Relaxed structures: Fm-3m Mg2Ge(110) on Cc Cu2GeSe3(010)

3 cells of Mg2Ge(110) on 2 of Cu2GeSe3(010), with [1-1-2] along [101]; the film is strained by +1.3% and +0.4% in the plane and −0.2% along its normal. The learned potential PET-MAD placed the film on the substrate, for up to three pairs of terminations. DFT then relaxed up to 6 Å on each side of the interface, with the rest of the substrate held and the rest of the film rigid, and the same atoms of each slab alone.

The interface (32 Cu, 46 Ge, 60 Mg and 48 Se atoms), relaxed in r2SCAN+rVV10:
186
Lattice="-4.5255 6.4211 0 -8.9833 -6.4211 0 0 0 57.6" pbc="T T F"
Se -9.167 0.842 6.792
Se -2.412 0.841 6.792
Se -6.918 -2.438 6.887
Se -4.689 3.983 6.887
Ge -4.931 -3.416 7.557
Ge -2.702 3.005 7.557
Cu -7.264 -0.235 7.685
Cu -0.509 -0.234 7.685
Cu -10.108 0.118 8.886
Cu -3.354 0.118 8.886
Se -7.903 -5.548 9.032
Cu -7.948 -3.128 8.963
Se -10.214 -2.309 8.995
Se -3.46 -2.309 8.995
Se -5.674 0.874 9.032
Cu -5.719 3.293 8.963
Ge -6.862 0.155 10.932
Ge -0.108 0.155 10.932
Cu -4.514 -3.216 10.958
Se -6.797 -2.346 10.957
Se -9.137 0.816 10.972
Se -2.382 0.816 10.972
Cu -2.285 3.204 10.958
Se -4.568 4.075 10.957
Se -7.89 -5.561 12.961
Ge -7.999 -3.069 12.986
Se -10.265 -2.385 12.96
Se -3.511 -2.385 12.96
Cu -10.145 0 12.97
Cu -3.391 0 12.97
Se -5.661 0.86 12.961
Ge -5.77 3.352 12.986
Cu -4.579 -3.177 14.943
Se -6.814 -2.346 14.903
Cu -6.842 0.034 14.876
Cu -0.087 0.034 14.876
Se -9.077 0.865 14.916
Se -2.323 0.865 14.916
Cu -2.35 3.244 14.943
Se -4.586 4.075 14.903
Cu -7.882 -3.21 16.85
Ge -10.262 0.141 16.833
Ge -3.507 0.141 16.833
Cu -5.654 3.211 16.85
Se -8.003 -5.595 16.859
Se -10.152 -2.351 16.858
Se -3.398 -2.351 16.858
Se -5.774 0.826 16.859
Ge -4.622 -3.069 18.878
Se -6.888 -2.385 18.852
Cu -6.768 0 18.861
Cu -0.014 0 18.861
Se -9.038 0.86 18.853
Se -2.284 0.86 18.853
Ge -2.393 3.352 18.878
Se -4.659 4.036 18.852
Se -7.929 -5.556 20.807
Cu -7.956 -3.177 20.835
Se -10.192 -2.346 20.795
Se -3.437 -2.346 20.795
Cu -10.219 0.034 20.767
Cu -3.464 0.034 20.767
Se -5.7 0.865 20.807
Cu -5.727 3.244 20.835
Cu -4.505 -3.21 22.741
Se -6.775 -2.351 22.749
Ge -6.884 0.141 22.725
Ge -0.13 0.141 22.725
Cu -2.276 3.211 22.741
Se -4.546 4.07 22.749
Se -9.151 0.826 22.751
Se -2.397 0.826 22.751
Se -7.853 -5.565 24.729
Se -10.243 -2.356 24.704
Se -3.503 -2.375 24.719
Cu -10.148 0.008 24.736
Cu -3.482 -0.012 24.695
Ge -7.986 -3.068 24.792
Se -5.702 0.834 24.779
Ge -5.769 3.334 24.786
Se -2.287 0.899 26.519
Cu -4.611 -3.291 26.578
Cu -0.105 0.021 26.579
Cu -2.357 3.25 26.629
Cu -6.85 -0.001 26.728
Se -9.102 0.79 26.714
Se -4.584 4.061 26.73
Se -6.798 -2.388 26.757
Se -10.243 -2.268 28.576
Se -3.533 -2.323 28.561
Se -5.465 0.737 28.62
Cu -5.825 3.215 28.585
Se -8.109 -5.753 28.68
Ge -2.923 0.233 28.696
Cu -7.898 -2.999 28.766
Ge -10.17 0.29 28.792
Mg -4.891 -1.059 30.539
Mg -4.489 5.292 30.51
Mg -9.111 2.12 30.723
Mg -4.484 2.096 30.658
Mg -8.982 -4.344 30.82
Ge -11.275 -2.746 30.824
Ge -6.74 3.708 30.803
Ge -6.789 -2.797 30.89
Mg -8.913 -1.214 30.87
Ge -9.02 -6.002 32.939
Mg -11.272 -1.065 32.942
Mg -2.337 -1.06 32.864
Ge -4.553 0.503 32.895
Mg -6.825 2.006 32.934
Mg -6.783 -4.356 33.021
Mg -6.775 -1.162 33.015
Ge -9.033 0.482 32.982
Mg -2.242 1.998 32.987
Ge -11.282 -2.74 35.137
Mg -4.555 2.092 35.145
Ge -6.809 3.694 35.123
Mg -4.575 5.278 35.148
Mg -9.016 -4.348 35.175
Ge -6.766 -2.737 35.223
Mg -9.029 -1.139 35.184
Mg -4.519 -1.121 35.169
Mg -9.035 2.089 35.189
Ge -9.017 -5.947 37.406
Mg -6.771 -4.342 37.406
Mg -11.285 -1.131 37.406
Mg -6.782 -1.131 37.406
Mg -2.279 -1.131 37.406
Ge -9.039 0.474 37.406
Ge -4.536 0.474 37.406
Mg -6.794 2.079 37.406
Mg -2.291 2.079 37.406
Mg -9.022 -4.342 39.643
Ge -11.28 -2.737 39.643
Ge -6.777 -2.737 39.643
Mg -9.034 -1.131 39.643
Mg -4.531 -1.131 39.643
Mg -9.045 2.079 39.643
Mg -4.542 2.079 39.643
Ge -6.799 3.684 39.643
Mg -4.553 5.29 39.643
Ge -9.017 -5.947 41.879
Mg -6.771 -4.342 41.879
Mg -11.285 -1.131 41.879
Mg -6.782 -1.131 41.879
Mg -2.279 -1.131 41.879
Ge -9.039 0.474 41.879
Ge -4.536 0.474 41.879
Mg -6.794 2.079 41.879
Mg -2.291 2.079 41.879
Mg -9.022 -4.342 44.116
Ge -11.28 -2.737 44.116
Ge -6.777 -2.737 44.116
Mg -9.034 -1.131 44.116
Mg -4.531 -1.131 44.116
Mg -9.045 2.079 44.116
Mg -4.542 2.079 44.116
Ge -6.799 3.684 44.116
Mg -4.553 5.29 44.116
Ge -9.017 -5.947 46.353
Mg -6.771 -4.342 46.353
Mg -11.285 -1.131 46.353
Mg -6.782 -1.131 46.353
Mg -2.279 -1.131 46.353
Ge -9.039 0.474 46.353
Ge -4.536 0.474 46.353
Mg -6.794 2.079 46.353
Mg -2.291 2.079 46.353
Mg -9.021 -4.364 48.609
Ge -11.28 -2.736 48.647
Ge -6.777 -2.736 48.647
Mg -9.033 -1.108 48.608
Mg -4.53 -1.108 48.608
Mg -9.044 2.057 48.609
Mg -4.541 2.057 48.609
Ge -6.799 3.685 48.647
Mg -4.553 5.313 48.608
Mg -6.767 -4.486 50.749
Mg -6.79 1.935 50.749
Mg -2.287 1.935 50.749
Ge -9.016 -5.946 50.838
Mg -11.288 -0.99 50.752
Mg -6.785 -0.99 50.752
Mg -2.282 -0.989 50.752
Ge -9.038 0.475 50.838
Ge -4.535 0.475 50.838

The strained slab of Fm-3m Mg2Ge(110) alone (30 Ge and 60 Mg atoms), relaxed in r2SCAN+rVV10:
90
Lattice="-4.5255 6.4211 0 -8.9833 -6.4211 0 0 0 33.6" pbc="T T F"
Ge -11.278 -2.737 6.697
Ge -6.775 -2.737 6.697
Ge -6.798 3.684 6.697
Mg -9.023 -4.203 6.814
Mg -9.03 -1.272 6.815
Mg -4.527 -1.271 6.815
Mg -9.046 2.218 6.814
Mg -4.543 2.218 6.814
Mg -4.55 5.15 6.815
Ge -9.016 -5.948 8.916
Ge -9.038 0.473 8.916
Ge -4.535 0.474 8.916
Mg -6.77 -4.316 8.956
Mg -11.283 -1.158 8.956
Mg -6.78 -1.158 8.956
Mg -2.278 -1.158 8.956
Mg -6.793 2.105 8.956
Mg -2.29 2.105 8.956
Mg -9.021 -4.331 11.196
Ge -11.279 -2.737 11.221
Ge -6.776 -2.737 11.221
Mg -9.035 -1.143 11.197
Mg -4.532 -1.143 11.197
Mg -9.043 2.09 11.196
Mg -4.54 2.09 11.196
Ge -6.799 3.684 11.221
Mg -4.554 5.278 11.197
Ge -9.018 -5.947 13.435
Mg -6.772 -4.342 13.435
Mg -11.286 -1.131 13.435
Mg -6.783 -1.131 13.435
Mg -2.28 -1.131 13.435
Ge -9.04 0.474 13.435
Ge -4.537 0.474 13.435
Mg -6.794 2.079 13.435
Mg -2.291 2.079 13.435
Mg -9.023 -4.342 15.672
Ge -11.28 -2.737 15.672
Ge -6.777 -2.737 15.672
Mg -9.035 -1.132 15.672
Mg -4.532 -1.131 15.672
Mg -9.046 2.079 15.672
Mg -4.543 2.079 15.672
Ge -6.8 3.684 15.672
Mg -4.554 5.29 15.672
Ge -9.018 -5.947 17.909
Mg -6.772 -4.342 17.909
Mg -11.286 -1.131 17.909
Mg -6.783 -1.131 17.909
Mg -2.28 -1.131 17.909
Ge -9.04 0.474 17.909
Ge -4.537 0.474 17.909
Mg -6.794 2.079 17.909
Mg -2.291 2.079 17.909
Mg -9.023 -4.342 20.146
Ge -11.28 -2.737 20.146
Ge -6.777 -2.737 20.146
Mg -9.035 -1.132 20.146
Mg -4.532 -1.131 20.146
Mg -9.046 2.079 20.146
Mg -4.543 2.079 20.146
Ge -6.8 3.684 20.146
Mg -4.554 5.29 20.146
Ge -9.018 -5.947 22.382
Mg -6.772 -4.342 22.382
Mg -11.286 -1.131 22.382
Mg -6.783 -1.131 22.382
Mg -2.28 -1.131 22.382
Ge -9.04 0.474 22.382
Ge -4.537 0.474 22.382
Mg -6.794 2.079 22.382
Mg -2.291 2.079 22.382
Mg -9.022 -4.364 24.639
Mg -9.034 -1.108 24.638
Mg -4.531 -1.108 24.638
Mg -9.044 2.057 24.639
Mg -4.542 2.057 24.639
Mg -4.554 5.313 24.638
Ge -11.28 -2.737 24.677
Ge -6.777 -2.737 24.677
Ge -6.8 3.684 24.677
Mg -6.768 -4.486 26.778
Mg -11.289 -0.99 26.781
Mg -6.786 -0.99 26.781
Mg -2.283 -0.99 26.781
Mg -6.79 1.935 26.778
Mg -2.287 1.935 26.778
Ge -9.016 -5.947 26.868
Ge -9.039 0.475 26.868
Ge -4.536 0.475 26.868
